Relaxed structures: Fm-3m LiBr(110) on R-3m KNdTe2(10-14)

6 cells of LiBr(110) on 3 of KNdTe2(10-14), with [1-1-1] along [20-2-1]; the film is strained by +3.4% and +2.9% in the plane and −1.5% along its normal. The learned potential PET-MAD placed the film on the substrate, for up to three pairs of terminations. DFT then relaxed up to 6 Å on each side of the interface, with the rest of the substrate held and the rest of the film rigid, and the same atoms of each slab alone.

The interface (60 Br, 21 K, 60 Li, 21 Nd and 42 Te atoms), relaxed in r2SCAN+rVV10:
204
Lattice="0 9.6962 0 -13.7868 0 0 0 0 53.76" pbc="T T F"
Te -11.484 8.787 6.631
Te -6.888 8.787 6.631
Te -2.292 8.787 6.631
K -13.781 6.153 6.8
K -9.186 6.153 6.8
K -4.59 6.153 6.8
Nd -13.784 1.187 7.042
Nd -9.188 1.187 7.042
Nd -4.592 1.187 7.042
Te -11.488 3.461 6.958
Te -6.892 3.461 6.958
Te -2.297 3.461 6.958
Te -9.192 1.319 10.172
Te -4.596 1.319 10.172
Te -0.001 1.319 10.172
Nd -11.489 3.588 10.194
Nd -6.894 3.588 10.194
Nd -2.298 3.588 10.194
K -11.489 8.402 10.184
K -6.893 8.402 10.184
K -2.298 8.402 10.184
Te -9.196 5.808 10.325
Te -4.6 5.808 10.325
Te -0.004 5.808 10.325
Te -11.489 3.623 13.45
Te -6.893 3.623 13.45
Te -2.298 3.623 13.45
K -9.191 0.984 13.59
K -4.596 0.984 13.59
K 0 0.984 13.59
Nd -9.191 5.832 13.59
Nd -4.596 5.832 13.59
Nd 0 5.832 13.59
Te -11.489 8.041 13.731
Te -6.893 8.041 13.731
Te -2.298 8.041 13.731
Te -9.191 5.801 16.781
Te -4.596 5.801 16.781
Te 0 5.801 16.781
K -11.489 3.162 16.921
K -6.893 3.162 16.921
K -2.298 3.162 16.921
Nd -11.489 8.01 16.921
Nd -6.893 8.01 16.921
Nd -2.298 8.01 16.921
Te -9.191 0.523 17.062
Te -4.596 0.523 17.062
Te 0 0.523 17.062
Te -11.489 7.979 20.112
Te -6.893 7.979 20.112
Te -2.298 7.979 20.112
Nd -9.191 0.492 20.252
Nd -4.596 0.492 20.252
Nd 0 0.492 20.252
K -9.191 5.34 20.252
K -4.596 5.34 20.252
K 0 5.34 20.252
Te -11.489 2.701 20.393
Te -6.893 2.701 20.393
Te -2.298 2.701 20.393
Te -9.195 0.507 23.457
Te -4.586 0.513 23.465
Te -0.006 0.496 23.472
K -6.885 7.567 23.486
Nd -11.498 2.704 23.561
Nd -6.898 2.675 23.578
Nd -2.281 2.708 23.613
Te -9.185 4.904 23.606
K -11.468 7.594 23.635
K -2.331 7.566 23.62
Te -4.606 4.879 23.666
Te -13.784 4.957 23.659
Te -11.488 2.838 26.683
Nd -9.165 5.088 26.702
Te -2.244 2.842 26.819
Nd -4.675 5.016 26.792
Nd -13.771 5.068 26.792
Te -6.888 7.154 26.791
Te -6.936 2.741 26.852
K -4.545 0.146 27.002
K -9.174 0.133 27.079
K -0.032 0.09 27.1
Te -2.394 7.09 27.114
Te -11.435 7.21 27.17
Li -11.282 3.33 29.44
Li -7.154 3.427 29.582
Li -10.1 7.259 29.704
Br -13.363 4.683 29.764
Br -9.258 4.809 29.82
Br -5.241 5.078 29.89
Br -10.611 1.035 29.967
Li -2.899 6.755 29.969
Br -3.671 1.538 30.161
Li -1.562 3.097 30.167
Br -7.789 8.392 30.248
Br -0.869 8.33 30.28
Li -5.778 0.178 30.716
Li -12.618 9.637 30.839
Li -6.515 6.7 31.717
Br -7.047 2.045 31.824
Li -4.547 3.363 31.947
Li -13.696 6.458 31.906
Li -9.172 0.142 31.963
Li -2.215 0.14 31.963
Br -0.133 1.741 32.045
Br -2.319 4.968 32.014
Br -11.305 7.772 31.956
Br -4.436 8.171 32.019
Br -5.867 5.004 33.777
Br -10.307 1.673 33.897
Br -3.552 1.748 33.92
Li -1.022 3.443 33.864
Br -12.655 4.984 33.933
Li -3.349 6.592 33.91
Br -7.979 8.228 33.92
Li -5.696 0.066 34.041
Li -12.659 0.261 34.025
Li -8.052 3.191 34.006
Br -1.116 8.217 33.962
Li -10.515 6.591 34.089
Li -9.201 0.124 35.783
Li -2.308 0.124 35.783
Br -6.903 1.74 35.783
Br -0.01 1.74 35.783
Li -11.499 3.356 35.783
Li -4.605 3.356 35.783
Br -9.201 4.972 35.783
Br -2.308 4.972 35.783
Li -6.903 6.588 35.783
Li -0.01 6.588 35.783
Br -11.499 8.204 35.783
Br -4.605 8.204 35.783
Li -12.648 0.124 37.678
Li -5.754 0.124 37.678
Br -10.35 1.74 37.678
Br -3.456 1.74 37.678
Li -8.052 3.356 37.678
Li -1.159 3.356 37.678
Br -12.648 4.972 37.678
Br -5.754 4.972 37.678
Li -10.35 6.588 37.678
Li -3.456 6.588 37.678
Br -8.052 8.204 37.678
Br -1.159 8.204 37.678
Li -9.201 0.124 39.573
Li -2.308 0.124 39.573
Br -6.903 1.74 39.573
Br -0.01 1.74 39.573
Li -11.499 3.356 39.573
Li -4.605 3.356 39.573
Br -9.201 4.972 39.573
Br -2.308 4.972 39.573
Li -6.903 6.588 39.573
Li -0.01 6.588 39.573
Br -11.499 8.204 39.573
Br -4.605 8.204 39.573
Li -12.648 0.124 41.468
Li -5.754 0.124 41.468
Br -10.35 1.74 41.468
Br -3.456 1.74 41.468
Li -8.052 3.356 41.468
Li -1.159 3.356 41.468
Br -12.648 4.972 41.468
Br -5.754 4.972 41.468
Li -10.35 6.588 41.468
Li -3.456 6.588 41.468
Br -8.052 8.204 41.468
Br -1.159 8.204 41.468
Li -9.211 0.126 43.254
Li -2.318 0.126 43.254
Br -6.907 1.737 43.336
Br -0.013 1.737 43.336
Li -11.509 3.358 43.254
Li -4.616 3.358 43.254
Br -9.205 4.969 43.336
Br -2.311 4.969 43.336
Li -6.914 6.59 43.254
Li -0.02 6.59 43.254
Br -11.502 8.201 43.336
Br -4.609 8.201 43.336
Br -10.358 1.74 45.212
Br -3.465 1.74 45.212
Br -12.656 4.972 45.212
Br -5.762 4.972 45.212
Br -8.06 8.204 45.212
Br -1.167 8.204 45.212
Li -12.647 0.132 45.438
Li -5.753 0.132 45.438
Li -8.051 3.364 45.438
Li -1.158 3.364 45.438
Li -10.349 6.596 45.438
Li -3.456 6.596 45.438
Li -9.188 0.141 46.772
Li -2.295 0.141 46.772
Li -11.486 3.373 46.772
Li -4.592 3.373 46.772
Li -13.784 6.605 46.772
Li -6.89 6.605 46.772
Br -6.9 1.747 47.139
Br -0.007 1.747 47.139
Br -9.198 4.979 47.139
Br -2.304 4.979 47.139
Br -11.496 8.211 47.139
Br -4.602 8.211 47.139

The strained slab of Fm-3m LiBr(110) alone (60 Br and 60 Li atoms), relaxed in r2SCAN+rVV10:
120
Lattice="0 9.6962 0 -13.7868 0 0 0 0 30.24" pbc="T T F"
Br -10.552 1.562 6.564
Br -12.801 4.865 6.575
Br -3.41 1.8 6.67
Br -5.533 5.15 6.652
Br -7.859 8.333 6.663
Br -1.091 8.255 6.669
Li -12.64 0.127 7.026
Li -5.54 0.293 7.044
Li -1.067 3.409 7.032
Li -7.505 3.765 7.106
Li -3.201 6.75 7.06
Li -9.867 6.947 7.077
Li -11.509 3.33 8.138
Li -9.193 0.301 8.302
Li -13.676 6.54 8.298
Li -2.22 0.199 8.407
Li -4.442 3.439 8.44
Br -6.882 1.825 8.535
Br -9.206 4.965 8.462
Li -6.703 6.76 8.462
Br -0.008 1.738 8.629
Br -2.254 5.013 8.624
Br -11.461 8.145 8.572
Br -4.503 8.289 8.606
Br -10.276 1.743 10.437
Br -5.717 5.012 10.434
Br -7.976 8.219 10.442
Li -12.61 0.146 10.532
Br -3.439 1.78 10.466
Li -8.065 3.362 10.522
Li -1.028 3.439 10.542
Br -12.59 4.985 10.455
Li -10.34 6.602 10.511
Li -3.358 6.642 10.549
Br -1.103 8.237 10.479
Li -5.687 0.173 10.552
Li -9.146 0.151 12.32
Li -2.252 0.151 12.32
Br -13.741 1.767 12.32
Br -6.848 1.767 12.32
Li -11.444 3.383 12.32
Li -4.55 3.383 12.32
Br -9.146 4.999 12.32
Br -2.252 4.999 12.32
Li -13.741 6.615 12.32
Li -6.848 6.615 12.32
Br -11.444 8.231 12.32
Br -4.55 8.231 12.32
Li -12.593 0.151 14.215
Li -5.699 0.151 14.215
Br -10.295 1.767 14.215
Br -3.401 1.767 14.215
Li -7.997 3.383 14.215
Li -1.103 3.383 14.215
Br -12.593 4.999 14.215
Br -5.699 4.999 14.215
Li -10.295 6.615 14.215
Li -3.401 6.615 14.215
Br -7.997 8.231 14.215
Br -1.103 8.231 14.215
Li -9.146 0.151 16.11
Li -2.252 0.151 16.11
Br -13.741 1.767 16.11
Br -6.848 1.767 16.11
Li -11.444 3.383 16.11
Li -4.55 3.383 16.11
Br -9.146 4.999 16.11
Br -2.252 4.999 16.11
Li -13.741 6.615 16.11
Li -6.848 6.615 16.11
Br -11.444 8.231 16.11
Br -4.55 8.231 16.11
Li -12.593 0.151 18.005
Li -5.699 0.151 18.005
Br -10.295 1.767 18.005
Br -3.401 1.767 18.005
Li -7.997 3.383 18.005
Li -1.103 3.383 18.005
Br -12.593 4.999 18.005
Br -5.699 4.999 18.005
Li -10.295 6.615 18.005
Li -3.401 6.615 18.005
Br -7.997 8.231 18.005
Br -1.103 8.231 18.005
Li -9.156 0.152 19.791
Li -2.263 0.152 19.791
Li -11.454 3.384 19.791
Li -4.561 3.384 19.791
Li -13.752 6.616 19.791
Li -6.859 6.616 19.791
Br -13.745 1.764 19.873
Br -6.852 1.764 19.873
Br -9.149 4.996 19.873
Br -2.256 4.996 19.873
Br -11.447 8.228 19.873
Br -4.554 8.228 19.873
Br -10.303 1.766 21.749
Br -3.409 1.766 21.749
Br -12.601 4.999 21.749
Br -5.707 4.999 21.749
Br -8.005 8.231 21.749
Br -1.112 8.231 21.749
Li -12.592 0.159 21.974
Li -5.698 0.159 21.974
Li -7.996 3.391 21.974
Li -1.103 3.391 21.974
Li -10.294 6.623 21.974
Li -3.401 6.623 21.974
Li -9.133 0.167 23.309
Li -2.24 0.167 23.309
Li -11.431 3.399 23.309
Li -4.537 3.399 23.309
Li -13.729 6.631 23.309
Li -6.835 6.631 23.309
Br -13.738 1.774 23.676
Br -6.845 1.774 23.676
Br -9.143 5.006 23.676
Br -2.249 5.006 23.676
Br -11.441 8.238 23.676
Br -4.547 8.238 23.676
